Relaxed surfaces of P3N5 (Pna21)

Miller indices refer to the conventional cell with roughly a = 9.5 Å, b = 7.7 Å, c = 4.9 Å. A slab's termination, or an adsorbate's site, needn't be the most stable one. Unless it was free, the lattice is the bulk crystal's, which may come from another functional.

A (100) slab (40 N and 24 P atoms), relaxed in r2SCAN with the first 32 atoms held:
64
Lattice="4.9144 0 0 0 7.805 0 0 0 31.8536" pbc="T T F"
P 0.311 3.143 11.635
N 2.352 6.22 11.621
N 1.823 3.455 11.878
N 4.28 4.35 11.941
N 4.81 1.585 12.198
P 2.768 4.662 12.184
P 2.057 6.887 13.188
P 4.542 0.588 13.531
N 0.535 7.111 13.474
N 2.999 0.264 13.571
N 2.512 5.361 13.74
N 0.055 1.459 14.88
N 0.542 4.166 15.049
N 2.993 3.209 15.146
P 2.085 4.491 15.089
P 4.514 2.985 15.432
P 0.311 0.76 16.436
N 2.352 5.487 16.422
N 1.823 0.447 16.679
N 4.28 7.358 16.742
N 4.81 2.318 16.999
P 2.768 7.045 16.985
P 2.057 4.82 17.989
P 4.542 3.314 18.332
N 0.535 4.596 18.275
N 2.999 3.639 18.372
N 2.512 6.346 18.541
N 0.055 2.444 19.681
N 0.542 7.541 19.849
N 2.993 0.694 19.947
P 2.085 7.216 19.89
P 4.514 0.917 20.233
N 2.462 5.399 6.737
N 1.95 0.295 7.018
N 4.387 7.209 7.079
P 0.451 0.57 7.309
P 2.873 6.844 7.35
N 0.044 2.016 7.571
P 2.151 4.736 8.199
P 4.642 3.179 8.614
N 3.099 3.545 8.569
N 0.642 4.466 8.552
N 2.583 6.253 8.948
N 0.046 2.469 10.105
N 0.608 7.575 10.142
P 2.146 7.173 10.247
N 3.05 0.652 10.326
P 4.561 0.921 10.615
P 0.305 3.129 21.236
N 2.397 6.253 21.262
N 1.82 3.474 21.458
N 4.283 4.312 21.675
N 4.821 1.572 21.766
P 2.755 4.675 21.811
P 2.129 6.948 22.858
N 0.617 7.207 23.148
P 4.63 0.694 23.198
N 3.099 0.281 23.295
N 2.464 5.354 23.369
N 0.215 1.772 24.298
P 4.602 3.146 24.738
N 3.057 3.308 24.938
P 2.175 4.653 24.862
N 0.607 4.35 25.103

A (310) slab (80 N and 48 P atoms), relaxed in r2SCAN:
128
Lattice="4.9144 0 0 0 25.3071 0 0 0 24.8167" pbc="T T F"
N 0.103 1.98 6.745
N 2.429 23.368 6.73
N 0.55 7.996 7.538
N 2.646 6.313 7.564
P 2.065 16.389 7.63
N 3.201 3.719 7.713
P 2.079 7.735 7.665
N 4.881 10.668 7.661
P 4.672 3.202 7.765
N 0.746 4.423 7.768
N 3.013 8.957 7.822
N 1.905 12.429 7.757
N 0.505 16.726 7.804
P 2.053 22.264 7.802
P 2.78 24.501 7.847
P 0.338 0.861 7.919
P 0.394 12.092 7.945
N 2.883 20.846 7.882
N 0.495 21.849 7.862
N 4.296 24.927 7.87
N 1.843 0.434 8.119
P 2.223 4.867 8.108
P 4.566 9.177 8.114
P 4.403 20.741 8.082
N 4.348 13.3 8.156
N 2.955 17.604 8.21
P 2.822 13.429 8.558
P 4.474 17.689 8.587
N 2.346 15.026 8.657
N 0.02 19.333 8.718
N 4.859 2.08 9.099
N 2.468 23.24 9.106
N 2.314 5.106 9.799
N 4.876 9.201 9.78
N 2.523 13.382 10.251
P 2.01 15.012 10.334
N 4.763 17.67 10.302
P 0.292 19.303 10.461
P 4.517 2.429 10.673
N 3.023 10.816 10.715
N 0.479 15.072 10.653
P 2.021 23.538 10.661
N 4.23 6.738 10.818
N 0.578 11.693 10.848
N 1.802 19.477 10.79
N 0.467 23.818 10.752
N 2.965 2.674 10.885
P 2.717 6.331 10.881
P 0.255 7.972 10.92
P 4.535 10.439 10.861
P 2.016 3.903 10.965
N 1.782 7.599 10.954
P 2.112 12.02 11.129
N 2.943 15.96 11.138
N 4.238 20.336 11.121
N 0.495 3.622 11.202
P 4.492 16.251 11.19
N 2.921 24.706 11.216
P 2.729 20.513 11.535
P 4.448 24.79 11.536
N 0.027 1.098 11.596
N 2.294 22.137 11.569
N 2.478 5.117 12.071
N 4.809 9.244 12.068
N 2.352 12.42 12.748
N 0.021 16.547 12.746
N 2.484 20.566 13.22
N 4.751 24.835 13.248
P 0.272 1.151 13.282
P 1.99 22.181 13.28
P 2.035 5.413 13.627
N 2.952 18.042 13.615
N 0.463 22.266 13.6
N 1.781 1.328 13.696
N 0.486 5.704 13.679
P 4.569 9.644 13.688
P 2.712 13.692 13.897
N 4.239 14.065 13.862
P 0.26 15.333 13.936
P 4.473 17.761 13.851
N 0.508 18.99 13.932
N 4.259 2.188 14.027
N 3.036 9.971 13.969
P 2.078 11.225 13.956
N 1.773 14.926 13.998
N 0.566 10.848 14.102
P 2.06 19.235 14.143
N 2.924 23.153 14.064
N 2.937 6.592 14.164
P 4.478 23.433 14.156
P 2.749 2.361 14.356
N 2.306 3.994 14.514
P 4.468 6.652 14.482
N 0.066 8.282 14.565
N 2.419 12.463 15.037
N 4.771 16.558 15.017
N 2.402 19.584 15.718
N 0.011 23.731 15.711
N 2.477 2.331 16.098
P 2.017 3.975 16.23
N 4.803 6.638 16.16
P 0.365 8.235 16.259
N 0.498 4.06 16.607
P 1.946 0.923 16.735
N 1.891 8.364 16.66
P 2.109 12.487 16.703
P 4.68 16.797 16.709
N 4.301 21.23 16.698
N 0.425 0.818 16.935
P 2.851 9.572 16.871
P 2.795 20.803 16.898
N 1.838 22.044 16.947
N 2.962 4.938 17.012
N 0.556 12.707 16.994
N 3.203 17.241 17.049
P 0.323 22.47 16.97
P 4.51 24.708 17.015
N 2.952 25.122 16.955
N 4.362 9.235 17.06
N 0.744 17.945 17.103
P 2.215 18.462 17.052
P 4.522 5.275 17.187
N 2.423 10.997 17.156
P 4.536 13.929 17.152
N 3.007 13.668 17.278
N 0.189 15.351 17.252
N 2.56 19.684 18.072
N 4.886 23.604 18.087

A (010) slab (40 N and 24 P atoms), relaxed in r2SCAN:
64
Lattice="4.9144 0 0 0 9.6018 0 0 0 28.5171" pbc="T T F"
N 2.44 5.141 6.947
N 2.443 7.838 6.952
N 0.612 3.299 7.697
P 2.077 3.842 7.701
P 2.055 6.491 7.776
P 2.848 8.927 7.975
N 4.324 9.43 8.017
N 0.5 6.507 8.154
N 3.076 2.981 8.506
N 1.882 0.098 8.917
P 4.592 3.171 8.962
P 0.347 0.248 9.209
N 2.939 6.515 9.159
P 4.455 6.142 9.302
N 0.071 1.82 9.855
N 4.736 4.505 9.966
N 4.818 9.309 10.751
N 0.033 6.622 10.857
P 4.512 1.282 11.395
P 0.272 5.064 11.521
N 2.988 1.558 11.616
P 4.533 7.962 11.739
N 1.782 4.786 11.835
N 2.988 7.952 12.054
N 0.537 1.672 12.571
N 4.246 4.773 12.737
P 2.079 1.619 12.901
P 2.737 4.522 13.046
N 0.526 8.02 13.02
P 2.045 8.322 13.237
N 2.507 2.969 13.761
N 2.328 0.29 13.906
N 2.328 5.091 14.611
N 2.507 7.77 14.757
P 2.045 3.521 15.28
N 0.526 3.219 15.497
P 2.737 9.323 15.471
P 2.079 6.42 15.616
N 4.246 9.574 15.78
N 0.537 6.473 15.946
N 2.988 3.151 16.463
N 1.782 9.587 16.682
P 4.533 3.161 16.778
N 2.988 6.359 16.901
P 0.272 0.263 16.996
P 4.512 6.083 17.122
N 0.033 1.821 17.66
N 4.818 4.508 17.766
N 4.736 9.306 18.551
N 0.071 6.621 18.662
P 4.455 1.341 19.216
P 0.347 5.049 19.309
N 2.939 1.715 19.358
N 1.882 4.899 19.6
P 4.592 7.972 19.555
N 3.076 7.782 20.011
N 0.5 1.707 20.363
P 2.848 4.126 20.542
N 4.324 4.629 20.5
P 2.055 1.69 20.741
N 0.612 8.1 20.82
P 2.077 8.643 20.816
N 2.44 0.341 21.57
N 2.443 3.037 21.565

A (110) slab (40 N and 24 P atoms), relaxed in r2SCAN with the first 23 atoms held:
64
Lattice="4.9144 0 0 0 12.3738 0 0 0 25.0122" pbc="T T F"
P 0.311 5.921 10.611
N 1.823 5.929 11.006
P 2.768 11.682 10.957
N 4.28 12.067 11.046
N 0.055 2.34 11.35
N 2.512 10.034 11.396
N 1.823 0.306 11.7
N 4.28 6.445 11.74
P 0.311 0.692 11.789
P 2.768 6.453 12.136
P 4.514 2.875 12.883
N 2.993 3.238 12.876
P 2.085 9.536 12.922
N 2.352 7.873 12.989
N 0.542 9.772 13.149
N 4.81 1.238 13.354
N 0.542 3.917 13.558
N 2.512 5.687 13.659
P 2.085 4.091 13.835
N 2.993 10.3 13.953
P 4.514 10.219 14.307
P 2.057 7.078 14.496
N 0.535 6.997 14.85
N 3.059 10.601 6.889
N 0.53 5.047 7.025
N 2.428 3.144 7.099
P 4.547 10.296 7.201
P 2.005 4.608 7.28
N 0.651 11.437 7.315
N 4.905 8.786 7.464
N 2.686 0.708 7.75
N 3.017 5.689 7.728
P 2.187 11.613 7.781
P 4.51 5.441 8.229
P 2.176 2.084 8.317
N 0.635 2.076 8.768
P 4.521 8.349 8.976
N 0.052 6.739 9.133
N 2.966 8.398 9.289
N 2.322 11.085 9.396
N 3.059 2.582 9.574
N 4.804 4.524 9.679
P 4.609 2.805 9.767
P 2.021 9.474 9.906
N 0.5 9.115 10.038
P 4.621 0.843 15
N 0.082 11.599 15.16
N 3.11 1.052 15.384
N 2.381 3.723 15.433
N 3 7.544 15.64
N 4.818 9.402 15.79
N 0.66 1.675 15.907
P 4.543 7.748 15.932
P 2.158 2.108 16.06
P 0.374 10.771 16.645
P 2.796 4.179 17.032
N 1.921 10.759 16.973
N 4.327 4.596 17.148
P 0.408 5.743 17.39
N 0.039 7.264 17.422
N 2.532 2.665 17.544
N 1.89 5.354 17.636
N 4.36 11.213 17.853
P 2.804 11.317 18.184

A (210) slab (60 N and 36 P atoms), relaxed in r2SCAN with the first 36 atoms held:
96
Lattice="4.9144 0 0 0 18.3266 0 0 0 25.8367" pbc="T T F"
N 0.055 5.556 10.838
N 0.535 8.126 10.768
N 4.28 11.281 10.909
P 2.768 10.888 10.953
N 1.823 12.076 11.324
P 0.311 12.469 11.281
N 2.512 17.801 11.395
N 2.993 15.231 11.466
P 4.514 14.891 11.592
P 2.057 1.064 11.725
N 2.512 9.477 11.912
N 0.542 16.098 11.884
N 0.535 1.105 12.086
P 2.085 16.354 12.088
N 4.81 3.714 12.193
P 0.311 5.336 12.53
N 4.81 13.501 12.577
N 2.999 1.869 12.67
P 4.542 2.167 12.806
N 1.823 5.475 12.9
N 4.28 6.204 13.423
P 2.085 9.512 13.516
N 0.542 9.81 13.652
N 2.352 16.504 13.746
P 2.768 6.342 13.793
N 2.352 7.965 14.13
N 2.993 10.574 14.237
P 4.542 13.652 14.234
N 0.055 2.201 14.411
N 2.999 13.907 14.439
P 4.514 10.615 14.598
P 2.057 15.114 14.731
N 0.055 12.204 14.927
N 0.535 14.774 14.857
P 2.768 17.536 15.042
N 4.28 17.929 14.998
N 4.211 4.748 6.924
N 1.743 5.617 6.968
P 0.209 6.046 7.134
P 2.717 4.45 7.27
N 3.162 8.613 7.324
P 4.67 8.213 7.457
N 2.68 11.256 7.543
N 0.736 9.41 7.613
N 2.401 3.015 7.799
P 2.257 9.76 7.938
P 2.127 12.628 7.974
N 0.596 12.902 7.952
N 3.059 13.787 8.387
N 4.899 15.538 8.358
N 4.846 6.892 8.554
P 4.614 14.006 8.674
N 1.919 17.251 8.763
P 0.404 16.906 8.865
N 4.357 18.037 9.321
P 2.034 2.929 9.375
N 0.478 3.136 9.588
N 2.378 9.815 9.66
P 2.824 18.126 9.714
N 2.356 1.358 10.037
N 2.933 3.946 10.209
P 4.527 7.008 10.191
N 0.027 13.857 10.327
N 2.981 7.231 10.385
P 4.468 3.969 10.524
P 2.055 8.462 10.636
N 3.008 3.597 15.323
N 1.809 0.389 15.43
P 0.3 0.827 15.374
N 2.555 6.124 15.49
P 4.509 3.27 15.626
P 2.161 7.691 15.844
N 0.567 4.452 15.888
N 2.487 16.138 15.995
P 2.123 4.621 16.16
N 4.888 10.329 16.237
N 0.658 7.652 16.457
N 4.768 1.882 16.64
P 0.439 11.89 16.582
N 3.051 8.628 16.691
P 4.57 8.836 16.959
N 1.975 11.964 16.954
P 2.935 13.083 17.444
N 4.445 12.716 17.571
P 2.182 15.97 17.646
N 2.557 4.59 17.719
N 2.515 14.445 17.953
N 0.627 16.145 17.963
N 0.588 8.309 18.112
P 4.696 1.861 18.339
P 4.611 17.324 18.322
N 3.077 17.076 18.362
P 2.186 3.27 18.469
N 0.269 0.378 18.692
N 3.191 2.15 18.82
N 0.707 3.03 18.879
